Relaxed structures from a DFT study of these cases:
- a Ga vacancy with added 3 H near the interface of amorphous Al2O3 on amorphous InGaZnO4
- a Ga vacancy near the interface of amorphous Al2O3 on amorphous InGaZnO4

They can include metastable forms and reference structures, such as a clean host or a free molecule. Learned potentials proposed many of the starting structures, and made any amorphous part.

A periodic cell (Al52Ga19In20O158Zn20, charge +1), relaxed in r2SCAN:
269
Lattice="11 0 0 0 11 0 0 0 25.6374" pbc="T T T"
O 7.585 9.483 0.238
Ga 8.282 3.729 0.304
O 0.275 9.928 0.271
In 2.576 3.947 0.495
Zn 6.91 0.244 0.638
O 5.708 7.189 0.641
Zn 3.554 0.51 0.657
Ga 5.704 5.308 1.067
O 8.985 5.3 1.061
In 10.954 6.14 1.125
In 3.585 7.51 1.074
O 1.396 7.715 1.119
In 9.417 9.081 1.076
O 5.88 3.226 1.171
O 3.85 5.382 1.325
O 3.119 2.184 1.611
O 9.065 2.63 1.6
Zn 10.961 2.896 1.639
O 3.363 9.792 1.589
O 0.43 0.983 1.77
Zn 1.491 9.623 1.841
O 0.928 4.466 2.153
O 5.82 0.258 2.312
Ga 5.802 2.078 2.541
O 9.671 7.5 2.532
O 8.849 10.548 2.544
O 6.428 5.555 2.854
Zn 8.472 5.768 2.915
Ga 10.425 0.284 3.124
O 4.361 7.699 3.082
Ga 2.869 1.967 3.394
Zn 8.849 2.82 3.501
O 0.437 9.693 3.496
In 4.347 9.869 3.464
O 1.134 6.711 3.689
O 7.151 2.043 3.817
O 4.613 2.654 3.869
Zn 5.02 4.671 3.933
Ga 1.36 4.864 3.925
Ga 10.781 7.931 3.955
O 2.949 0.321 4.164
O 9.369 4.505 4.211
In 7.493 10.895 4.205
O 1.665 2.971 4.306
Zn 2.958 7.09 4.28
In 6.104 7.326 4.291
O 10.096 1.415 4.534
O 3.233 5.144 4.526
O 6.099 9.395 4.466
O 7.98 6.888 5.046
Zn 1.645 10.1 5.01
O 3.039 8.803 5.15
Ga 5.784 2.366 5.44
O 6.2 4.187 5.506
Zn 0.1 2.882 5.573
O 8.82 10.062 5.654
O 0.84 4.833 5.831
O 10.738 8.073 5.754
In 8.357 4.967 5.939
O 6.715 0.901 5.981
O 5.082 6.783 6.08
In 2.767 3.876 6.219
O 4.186 2.219 6.524
In 9.89 0.492 6.683
Zn 0.383 6.475 6.709
In 8.787 8.194 6.664
O 0.945 10.655 6.739
Zn 2.77 0.792 7.022
O 9.747 2.608 7.04
In 3.918 8.227 6.955
O 1.506 2.397 7.069
Zn 5.699 5.271 7.211
O 9.501 6.219 7.356
O 4.304 10.296 7.385
O 1.813 7.597 7.621
In 6.453 10.74 7.641
O 7.497 4.392 7.761
O 7.049 8.731 7.806
O 3.937 4.401 7.883
Ga 0.869 9.204 7.906
O 8.464 0.353 8.3
Ga 4.4 2.539 8.445
In 8.087 2.507 8.475
O 10.166 8.9 8.547
O 6.086 1.752 8.6
In 0.288 3.081 8.686
O 3.346 1.053 9.036
Zn 8.655 5.467 8.978
O 5.722 5.887 9.12
O 4.167 8.231 9.084
O 10.953 1.071 9.266
Ga 3.914 10.13 9.293
O 1.968 9.71 9.395
In 6.283 7.847 9.502
O 9.454 3.78 9.644
Ga 4.131 5.122 9.64
Zn 2.184 7.562 9.63
O 1.701 4.121 9.719
Zn 1.643 0.593 9.941
In 9.431 0.051 10.227
O 4.516 3.383 10.184
O 8.381 6.988 10.171
Ga 10.033 7.882 10.154
O 5.609 10.338 10.17
O 0.514 6.872 10.431
Zn 6.12 1.25 10.511
O 8.015 1.606 10.637
O 3.213 6.266 10.79
O 9.749 9.302 11.325
In 1.271 5.083 11.483
O 5.948 7.507 11.531
O 2.213 1.379 11.578
Ga 3.559 2.611 11.553
In 9.027 3.085 11.648
O 3.59 9.333 11.816
Ga 4.186 7.473 11.879
Zn 7.53 6.482 11.952
O 5.017 1.525 12.113
O 10.321 0.65 12.275
O 10.942 3.369 12.292
Zn 5.195 10.346 12.254
O 2.906 3.99 12.543
O 8.1 4.764 12.452
Ga 0.888 1.506 12.799
Ga 10.61 9.876 12.952
O 0.724 8.346 13.249
Ga 2.459 9.133 13.292
O 0.563 5.528 13.437
O 3.388 7.34 13.481
O 7.906 2.232 13.626
O 7.771 7.751 13.628
Ga 6.01 1.849 13.694
O 1.38 10.742 13.757
O 6.147 10.869 13.827
O 5.862 3.734 13.882
Zn 4.048 4.396 13.949
O 6.777 8.422 13.996
Al 10.996 3.983 14.096
Al 7.662 4.127 14.057
O 0.75 2.37 14.371
Al 0.635 6.977 14.381
O 9.542 10.09 14.453
In 9.229 1.145 14.909
O 9.359 3.884 14.853
O 7.353 5.601 15.077
O 3.088 9.288 15.067
O 10.141 7.223 15.279
Al 3.639 7.527 15.325
O 4.058 5.684 15.421
O 5.314 1.585 15.486
O 5.598 7.585 15.478
O 1.9 6.789 15.566
Al 1.848 10.45 15.581
Al 6.096 10.995 15.608
O 3.035 3.437 15.738
Al 9.809 8.949 15.785
O 0.632 4.284 15.948
Al 5.755 5.804 15.96
Al 8.644 6.503 15.972
Al 1.327 2.519 16.083
Al 2.336 5.11 16.085
O 7.749 0.34 16.214
O 2.171 1.001 16.264
O 0.393 9.639 16.324
O 8.269 8.246 16.389
O 10.454 1.931 16.517
Al 4.548 2.822 16.496
Al 9.729 3.63 16.695
O 5.492 9.799 16.74
O 5.678 4.174 16.835
Al 6.567 8.303 16.908
O 8.01 2.868 17.212
O 8.924 5.216 17.178
O 3.819 7.693 17.289
O 6.673 6.409 17.454
Al 7.248 4.417 17.642
O 2.668 10.182 17.681
Al 7.809 1.203 17.781
O 2.41 5.253 17.837
Al 4.145 9.335 17.813
O 4.176 1.999 17.98
O 1.482 2.628 18.011
Al 2.551 1.049 18.147
Al 0.9 9.596 18.07
Al 2.666 6.902 18.38
O 10.275 3.566 18.5
O 6.396 0.587 18.639
Al 10.819 1.83 18.642
O 1.31 7.965 18.563
Al 1.105 4.329 18.707
O 6.74 8.582 18.689
O 10.184 9.143 18.68
O 0.819 0.254 18.791
O 9.249 0.869 18.752
O 0.083 5.778 18.966
Al 7.193 6.879 19.172
Al 9.417 5.084 19.282
Al 10.655 7.486 19.341
O 7.488 4.728 19.365
O 8.914 6.869 19.409
Al 5.033 1.545 19.501
O 4.514 9.358 19.608
Al 9.43 10.368 19.681
Al 6.331 10.019 19.791
O 3.25 0.884 19.908
O 3.433 6.745 19.959
O 5.933 6.414 20.335
O 0.429 1.965 20.421
O 1.887 4.248 20.36
O 5.947 2.821 20.458
O 7.937 10.251 20.519
Al 0.953 0.24 20.704
Al 4.82 7.782 20.735
Al 6.151 4.645 20.785
O 2.004 9.764 20.841
O 5.505 0.373 20.883
O 9.769 4.707 20.985
Al 3.702 10.456 20.955
Al 2.942 5.488 21.09
O 0.078 7.497 21.064
O 10.396 10.467 21.107
O 6.184 8.796 21.435
Al 1.297 2.998 21.494
O 4.378 4.599 21.646
Al 6.577 1.67 21.811
Al 1.635 8.198 21.794
Al 0.052 5.79 21.854
O 3.6 8.295 21.998
Al 7.572 9.631 22.132
O 8.245 2.35 22.244
O 1.824 6.306 22.178
O 7.175 4.875 22.302
Al 8.847 4.196 22.41
O 0.993 0.533 22.517
O 2.704 2.474 22.505
O 0.462 3.994 22.652
O 3.838 10.931 22.764
Al 4.146 3.393 22.921
Al 10.595 10.286 22.876
O 6.967 0.117 23
O 9.046 9.095 22.981
O 5.603 2.41 23.126
O 9.782 5.942 23.129
Al 2.461 0.877 23.312
O 0.762 8.914 23.291
O 5.016 6.468 23.583
Al 4.141 7.94 23.627
Al 6.567 5.781 23.707
Al 5.331 10.845 23.726
Al 9.272 7.483 23.762
Al 8.696 1.722 23.86
O 9.995 0.54 24.197
O 9.311 3.532 24.198
O 7.574 7.182 24.189
O 5.366 9.143 24.247
Al 0.095 3.938 24.337
O 4.064 3.498 24.689
O 2.83 8.074 24.763
O 2.134 0.534 24.968
Al 5.709 2.658 25.013
Al 1.046 8.424 25.016
O 6.686 4.616 25.085
O 5.186 0.823 25.213
O 7.494 1.953 25.167
O 1.011 5.152 25.201
O 10.265 7.687 25.228
Al 6.561 8.238 25.2
O 0.576 2.583 25.358
Al 0.44 0.753 25.525

A periodic cell (Al52Ga19In20O158Zn20, charge +1, net moment 2 μB), relaxed in r2SCAN:
269
Lattice="11 0 0 0 11 0 0 0 25.6374" pbc="T T T"
O 7.585 9.502 0.235
Ga 8.293 3.768 0.336
O 0.287 9.943 0.258
In 2.573 3.965 0.519
Zn 6.957 0.273 0.682
Zn 3.563 0.546 0.699
O 5.713 7.197 0.671
Ga 5.698 5.312 1.101
O 8.987 5.335 1.107
In 3.587 7.521 1.077
O 1.401 7.738 1.143
In 9.422 9.106 1.073
O 5.866 3.239 1.187
In 10.965 6.156 1.184
O 3.844 5.401 1.33
O 3.125 2.212 1.644
O 9.097 2.655 1.592
O 3.381 9.803 1.588
Zn 10.994 2.908 1.655
O 0.44 0.993 1.76
Zn 1.503 9.665 1.838
O 0.965 4.473 2.166
O 5.853 0.288 2.354
O 9.679 7.551 2.534
O 8.831 10.618 2.465
Ga 5.822 2.119 2.58
O 6.418 5.542 2.874
Zn 8.478 5.823 2.976
Ga 10.409 0.303 3.103
O 4.351 7.685 3.082
Ga 2.883 2.013 3.435
Zn 8.89 2.856 3.5
O 0.438 9.728 3.483
In 4.327 9.862 3.48
O 1.082 6.687 3.693
O 7.19 2.098 3.819
O 4.628 2.68 3.907
Zn 5.027 4.689 3.992
Ga 1.367 4.843 3.97
Ga 10.79 7.978 3.955
In 7.429 10.916 4.125
O 2.967 0.349 4.152
O 9.434 4.524 4.226
Zn 2.909 7.09 4.224
O 1.642 2.978 4.319
In 6.079 7.309 4.306
O 10.126 1.455 4.501
O 6.079 9.376 4.458
O 3.24 5.165 4.577
O 7.995 6.847 4.944
Zn 1.654 10.179 5.008
O 2.988 8.805 5.078
Ga 5.769 2.416 5.499
O 6.226 4.223 5.545
O 8.814 10.047 5.471
Zn 0.176 2.911 5.64
O 10.731 8.118 5.757
O 6.652 0.894 5.923
O 0.904 4.865 5.891
In 8.353 4.938 5.928
O 5.102 6.766 6.126
In 2.851 4.061 6.408
In 9.839 0.506 6.515
In 8.751 8.193 6.544
O 4.204 2.37 6.605
Zn 0.364 6.503 6.698
O 0.87 10.71 6.683
In 3.891 8.261 6.879
O 9.778 2.62 7.021
Zn 2.789 0.882 7.064
O 1.579 2.508 7.142
O 4.199 10.367 7.228
O 9.492 6.237 7.302
Zn 5.76 5.35 7.358
O 1.786 7.611 7.561
O 7.067 8.684 7.645
In 6.459 10.73 7.574
O 7.518 4.401 7.783
Ga 0.826 9.231 7.833
O 8.502 0.353 8.148
O 4.062 4.523 8.123
In 8.136 2.494 8.492
O 6.134 1.856 8.629
Ga 4.457 2.616 8.553
O 10.158 8.954 8.617
In 0.292 2.971 8.74
Zn 8.739 5.451 8.938
O 4.228 8.243 8.958
O 3.368 1.101 9.065
Ga 3.963 10.175 9.148
O 2.006 9.705 9.209
O 0.057 0.989 9.287
O 6.005 5.995 9.362
Zn 2.275 7.582 9.537
In 6.346 8.096 9.512
O 5.856 10.307 9.592
O 9.524 3.757 9.657
O 1.68 3.872 10.013
In 9.489 10.896 10.038
Zn 1.697 0.454 10.078
Ga 4.511 5.179 10.051
O 8.369 6.932 10.156
Ga 10.002 7.834 10.17
O 0.518 6.848 10.33
O 4.516 3.329 10.368
Zn 6.176 1.107 10.472
O 8.132 1.476 10.531
O 3.224 6.388 10.759
Ga 2.897 2.989 11.183
O 3.803 9.854 11.247
O 9.619 9.227 11.328
Zn 7.23 5.865 11.424
In 1.158 5.248 11.553
O 5.964 8.252 11.62
O 2.26 1.384 11.68
In 9.134 2.837 11.688
O 2.553 9.785 11.665
O 5.375 5.553 11.973
Ga 4.499 7.171 11.988
O 10.447 0.541 12.148
O 5.44 0.886 12.164
O 0.006 3.31 12.355
O 8.202 4.568 12.398
Zn 5.851 9.938 12.532
O 2.752 4.16 12.596
Ga 0.913 1.411 12.897
Ga 10.486 9.824 12.91
O 0.646 8.343 13.289
Zn 4.425 4.505 13.447
O 0.297 5.569 13.438
O 3.58 7.755 13.398
Ga 2.341 9.163 13.466
O 8.069 2.083 13.629
Ga 6.174 1.601 13.705
O 5.981 3.492 13.888
O 1.355 10.762 13.915
Al 7.709 4.047 14.03
Al 10.946 3.947 14.118
O 6.484 10.634 14.152
Al 0.53 6.968 14.421
O 0.501 2.213 14.481
O 9.518 10.088 14.453
O 9.326 3.84 14.932
In 9.354 1.139 15.017
O 7.353 5.581 15.011
O 4.082 5.64 15.162
O 3.015 9.285 15.216
Al 3.705 7.553 15.308
O 1.95 6.763 15.405
O 10.082 7.261 15.355
O 5.395 1.511 15.528
O 5.555 7.581 15.517
Al 1.803 10.471 15.697
O 3.012 3.376 15.779
Al 5.734 5.81 15.85
Al 9.732 8.992 15.822
Al 6.229 10.989 15.835
O 0.671 4.29 15.853
Al 2.419 5.075 15.94
Al 8.56 6.514 15.988
Al 1.326 2.549 16.123
O 2.134 1.021 16.347
O 7.899 0.339 16.396
Al 4.565 2.799 16.428
O 8.174 8.276 16.354
O 0.303 9.697 16.401
O 10.448 1.97 16.699
Al 9.673 3.644 16.753
O 5.644 4.203 16.789
Al 6.48 8.259 16.915
O 5.471 9.797 16.86
O 8.931 5.256 17.209
O 7.985 2.926 17.307
O 3.759 7.689 17.309
O 6.698 6.379 17.439
Al 7.192 4.483 17.641
O 2.338 5.293 17.737
Al 4.08 9.327 17.835
O 2.615 10.199 17.752
Al 7.851 1.272 17.895
O 4.202 2.009 17.966
O 1.493 2.664 18.074
Al 0.849 9.642 18.125
Al 2.559 1.097 18.176
Al 2.6 6.908 18.354
O 10.299 3.646 18.539
O 1.241 7.981 18.555
O 6.413 0.608 18.67
Al 10.825 1.879 18.678
Al 1.13 4.353 18.709
O 6.712 8.542 18.719
O 10.136 9.187 18.746
O 0.787 0.285 18.862
O 9.245 0.973 18.92
O 0.114 5.805 19.137
Al 7.174 6.857 19.184
Al 9.398 5.09 19.323
Al 10.613 7.526 19.332
O 7.463 4.776 19.384
O 8.911 6.878 19.445
Al 5.042 1.576 19.493
O 4.492 9.379 19.633
Al 9.417 10.427 19.749
Al 6.323 10.013 19.785
O 3.253 0.945 19.925
O 3.393 6.766 19.93
O 5.894 6.42 20.349
O 1.922 4.254 20.355
O 0.423 1.999 20.482
O 5.939 2.843 20.482
O 7.915 10.239 20.548
Al 4.795 7.806 20.725
Al 0.939 0.272 20.752
Al 6.125 4.663 20.807
O 5.494 0.39 20.888
O 2.023 9.806 20.878
O 9.72 4.688 21.03
Al 3.722 10.529 20.956
Al 2.944 5.512 21.065
O 0.075 7.534 21.083
O 10.397 10.465 21.164
Al 1.332 3.027 21.512
O 6.149 8.8 21.466
O 4.354 4.626 21.673
Al 6.552 1.669 21.834
Al 1.673 8.269 21.839
Al 0.004 5.746 21.879
O 3.578 8.239 22.026
O 1.756 6.349 22.104
Al 7.542 9.628 22.159
O 8.22 2.345 22.273
O 7.142 4.885 22.328
Al 8.783 4.165 22.434
O 2.715 2.48 22.527
O 0.991 0.539 22.569
O 0.513 4.051 22.666
O 3.841 10.932 22.784
Al 10.584 10.302 22.928
O 6.942 0.117 23.019
Al 4.145 3.414 22.952
O 9.032 9.1 23.003
O 9.77 5.975 23.143
O 5.598 2.428 23.15
Al 2.471 0.887 23.341
O 0.754 8.918 23.306
O 4.995 6.445 23.639
Al 6.556 5.788 23.747
Al 4.145 7.929 23.652
Al 9.256 7.497 23.8
Al 5.322 10.841 23.769
Al 8.69 1.735 23.892
O 9.983 0.552 24.226
O 9.316 3.55 24.192
O 7.558 7.194 24.21
Al 0.1 3.966 24.349
O 5.352 9.137 24.275
O 4.062 3.511 24.715
O 2.813 8.061 24.762
O 2.154 0.555 24.997
Al 5.707 2.662 25.042
Al 1.039 8.423 25.04
O 6.704 4.628 25.116
O 5.193 0.83 25.245
O 7.496 1.971 25.193
O 1 5.184 25.22
O 10.266 7.698 25.248
Al 6.557 8.25 25.234
O 0.588 2.603 25.349
Al 0.452 0.773 25.535

A periodic cell (Al52Ga19In20O158Zn20, charge -1), relaxed in r2SCAN:
269
Lattice="11 0 0 0 11 0 0 0 25.6374" pbc="T T T"
O 7.581 9.491 0.238
Ga 8.291 3.765 0.332
O 0.289 9.938 0.258
In 2.566 3.955 0.512
Zn 6.933 0.264 0.643
Zn 3.56 0.546 0.686
O 5.722 7.19 0.664
Ga 5.697 5.305 1.099
O 8.985 5.331 1.109
In 3.589 7.514 1.06
O 1.401 7.732 1.13
In 9.426 9.096 1.067
O 5.864 3.228 1.184
In 10.97 6.147 1.181
O 3.842 5.396 1.308
O 3.123 2.211 1.636
O 9.087 2.652 1.593
O 3.395 9.788 1.55
Zn 10.986 2.898 1.653
O 0.434 0.985 1.757
Zn 1.52 9.659 1.827
O 0.962 4.455 2.173
O 5.855 0.278 2.321
O 9.714 7.538 2.526
O 8.87 10.584 2.49
Ga 5.855 2.103 2.578
O 6.425 5.523 2.868
Zn 8.498 5.806 2.984
Ga 10.445 0.279 3.127
O 4.37 7.673 3.059
Ga 2.91 2.001 3.431
In 4.362 9.848 3.435
Zn 8.921 2.825 3.516
O 0.485 9.711 3.489
O 1.134 6.667 3.68
O 7.223 2.051 3.809
O 4.658 2.647 3.909
Ga 10.839 7.954 3.941
Zn 5.057 4.666 4.021
Ga 1.386 4.819 3.977
O 2.982 0.314 4.079
In 7.48 10.898 4.147
O 9.443 4.504 4.225
Zn 2.959 7.065 4.243
O 1.666 2.948 4.331
In 6.118 7.302 4.275
O 6.118 9.367 4.413
O 10.154 1.432 4.521
O 3.258 5.13 4.571
O 8.034 6.839 4.92
Zn 1.713 10.169 5.018
O 3.05 8.798 5.07
Ga 5.774 2.373 5.528
O 6.251 4.175 5.542
O 8.872 10.033 5.489
Zn 0.218 2.867 5.684
O 10.776 8.074 5.735
O 6.706 0.873 5.942
O 0.919 4.83 5.888
In 8.37 4.945 5.928
O 5.13 6.73 6.062
In 2.867 4.012 6.412
In 9.889 0.458 6.573
O 4.208 2.298 6.605
In 8.825 8.18 6.572
Zn 0.396 6.473 6.718
O 0.935 10.681 6.701
In 3.973 8.253 6.863
O 9.846 2.547 7.075
Zn 2.813 0.825 7.196
O 1.611 2.468 7.19
O 9.514 6.212 7.307
O 4.254 10.342 7.293
Zn 5.756 5.327 7.354
O 1.849 7.578 7.529
O 7.105 8.68 7.604
In 6.493 10.731 7.615
O 7.558 4.376 7.763
Ga 0.897 9.196 7.846
O 4.079 4.473 8.083
O 8.556 0.338 8.219
In 8.161 2.495 8.489
O 10.204 8.88 8.524
O 6.153 1.851 8.601
Ga 4.467 2.61 8.571
In 0.344 2.892 8.826
O 4.351 8.167 8.901
Zn 8.713 5.456 8.969
O 3.441 1.046 9.154
O 2.087 9.618 9.228
Ga 4.056 10.057 9.249
O 6.051 5.971 9.275
O 0.191 0.905 9.402
Zn 2.323 7.545 9.507
In 6.456 8.053 9.487
O 5.953 10.281 9.638
O 9.55 3.762 9.657
O 1.697 3.892 10.031
Ga 4.632 5.216 10.148
Ga 10.058 7.871 10.141
In 9.51 0.009 10.166
O 8.421 6.971 10.164
Zn 1.833 0.293 10.26
O 0.542 6.842 10.308
O 4.547 3.358 10.372
Zn 6.161 1.156 10.462
O 8.109 1.57 10.545
O 3.244 6.389 10.725
Ga 2.929 3.027 11.199
O 3.974 9.419 11.245
O 9.772 9.277 11.308
In 1.198 5.293 11.568
O 6.184 8.166 11.639
O 2.213 1.479 11.731
In 9.056 2.987 11.691
Zn 7.246 6.205 11.693
O 2.701 9.911 11.76
Ga 4.465 7.371 11.891
O 5.352 5.678 11.958
O 5.35 0.998 12.112
O 10.307 0.628 12.238
O 10.948 3.361 12.365
Zn 5.72 10.017 12.393
O 8.165 4.711 12.453
O 2.756 4.208 12.599
Ga 0.822 1.513 12.865
Ga 10.549 9.878 12.969
O 0.635 8.333 13.321
Zn 4.421 4.641 13.428
O 3.543 7.69 13.403
Ga 2.347 9.157 13.39
O 0.309 5.587 13.461
O 8.002 2.15 13.616
Ga 6.092 1.651 13.664
O 5.93 3.548 13.889
O 1.217 10.762 13.861
Al 7.658 4.081 14.048
Al 10.914 3.985 14.139
O 6.384 10.661 14.065
O 0.495 2.27 14.48
Al 0.517 6.981 14.454
O 9.471 10.08 14.461
O 9.29 3.866 14.938
In 9.287 1.146 14.967
O 7.313 5.605 15.035
O 4.048 5.65 15.197
O 2.962 9.31 15.17
Al 3.667 7.566 15.294
O 10.049 7.254 15.373
O 5.345 1.527 15.503
O 1.923 6.773 15.453
O 5.522 7.593 15.519
Al 1.721 10.478 15.617
O 2.97 3.377 15.793
Al 9.699 8.99 15.828
Al 6.168 10.987 15.753
O 0.63 4.305 15.895
Al 5.695 5.824 15.877
Al 2.396 5.08 15.964
Al 8.529 6.518 16.015
Al 1.294 2.552 16.123
O 7.831 0.346 16.347
O 2.077 1.002 16.325
Al 4.529 2.804 16.424
O 8.142 8.281 16.363
O 0.279 9.684 16.393
O 10.4 1.956 16.669
Al 9.639 3.633 16.754
O 5.608 4.206 16.805
O 5.441 9.817 16.837
Al 6.445 8.277 16.909
O 8.883 5.241 17.218
O 7.941 2.915 17.297
O 3.739 7.708 17.311
O 6.662 6.387 17.447
Al 7.158 4.472 17.65
O 2.357 5.284 17.756
Al 4.061 9.343 17.831
O 2.602 10.213 17.777
Al 7.809 1.253 17.863
O 4.169 1.999 17.961
O 1.457 2.657 18.064
Al 0.84 9.636 18.118
Al 2.526 1.085 18.165
Al 2.588 6.91 18.36
O 10.253 3.618 18.537
O 1.244 7.992 18.577
O 6.383 0.604 18.673
Al 10.789 1.872 18.669
Al 1.092 4.368 18.686
O 6.676 8.554 18.712
O 10.125 9.178 18.738
O 0.753 0.282 18.855
O 9.208 0.95 18.886
O 0.071 5.812 19.018
Al 7.154 6.87 19.18
Al 9.389 5.111 19.285
O 7.433 4.768 19.386
O 8.878 6.887 19.428
Al 10.609 7.519 19.368
Al 5.01 1.569 19.493
O 4.473 9.383 19.633
Al 9.401 10.415 19.733
Al 6.297 10.022 19.784
O 3.227 0.938 19.93
O 3.382 6.764 19.94
O 1.884 4.272 20.348
O 5.883 6.428 20.354
O 0.4 1.997 20.473
O 5.92 2.84 20.475
O 7.897 10.232 20.534
Al 0.911 0.273 20.745
Al 4.776 7.807 20.719
Al 6.119 4.666 20.799
O 5.475 0.392 20.894
O 1.981 9.8 20.875
O 9.729 4.73 20.999
Al 3.679 10.505 20.955
Al 2.918 5.517 21.086
O 0.035 7.534 21.093
O 10.357 10.5 21.163
Al 1.298 3.041 21.495
O 6.135 8.802 21.469
O 4.347 4.624 21.664
Al 6.549 1.679 21.821
Al 0.018 5.813 21.85
Al 1.61 8.218 21.806
O 3.564 8.271 22.009
Al 7.534 9.629 22.147
O 1.788 6.322 22.172
O 8.221 2.362 22.265
O 7.147 4.888 22.321
Al 8.819 4.211 22.421
O 2.689 2.493 22.519
O 0.973 0.539 22.566
O 0.456 4.028 22.657
O 3.819 10.939 22.78
Al 4.131 3.413 22.937
Al 10.572 10.295 22.916
O 6.936 0.121 23.008
O 9.014 9.107 23.009
O 5.589 2.432 23.14
O 9.761 5.955 23.142
Al 2.45 0.897 23.33
O 0.74 8.919 23.307
O 4.997 6.46 23.631
Al 4.128 7.935 23.627
Al 6.553 5.787 23.735
Al 5.31 10.842 23.742
Al 9.26 7.494 23.778
Al 8.689 1.749 23.88
O 9.973 0.554 24.228
O 9.303 3.553 24.208
O 7.561 7.189 24.201
Al 0.089 3.967 24.342
O 5.346 9.14 24.264
O 4.054 3.506 24.704
O 2.814 8.067 24.757
O 2.144 0.566 24.991
Al 5.702 2.663 25.03
Al 1.037 8.42 25.026
O 6.693 4.625 25.11
O 5.183 0.83 25.223
O 7.487 1.966 25.182
O 0.996 5.174 25.223
O 10.261 7.691 25.239
Al 6.553 8.245 25.216
O 0.577 2.602 25.35
Al 0.441 0.77 25.529
